Relaxed crystal structures

NaAuF4 (I4/mcm), relaxed in PBE:
{"group": "I4/mcm", "cell": {"a": 5.809, "c": 10.665}, "sites": [["Na", "4a", 0, 0, 0.25], ["Au", "4d", 0, 0.5, 0], ["F", "16l", 0.1694, 0.6694, 0.1289]]}

NaBF4 (Cc), relaxed in PBE:
{"group": "Cc", "cell": {"a": 5.744, "b": 9.951, "c": 9.369, "beta": 90.23}, "sites": [["Na", "4a", 0, 0.3331, 0], ["B", "4a", -0.0006, 0.3335, 0.3753], ["F", "4a", 0.921, 0.3385, 0.2322], ["F", "4a", 0.0784, 0.462, 0.4179], ["F", "4a", 0.1843, 0.2404, 0.3868], ["F", "4a", 0.8141, 0.2931, 0.4644]]}

NaVF6 (Fm-3m), relaxed in PBE:
{"group": "Fm-3m", "cell": {"a": 8.276}, "sites": [["Na", "4a", 0, 0, 0], ["V", "4b", 0.5, 0.5, 0.5], ["F", "24e", 0.2829, 0, 0]]}

NaF3 (R-3m), relaxed in PBE:
{"group": "R-3m", "cell": {"a": 3.777, "c": 15.92}, "sites": [["Na", "3a", 0, 0, 0], ["F", "3b", 0, 0, 0.5], ["F", "6c", 0, 0, 0.3918]]}
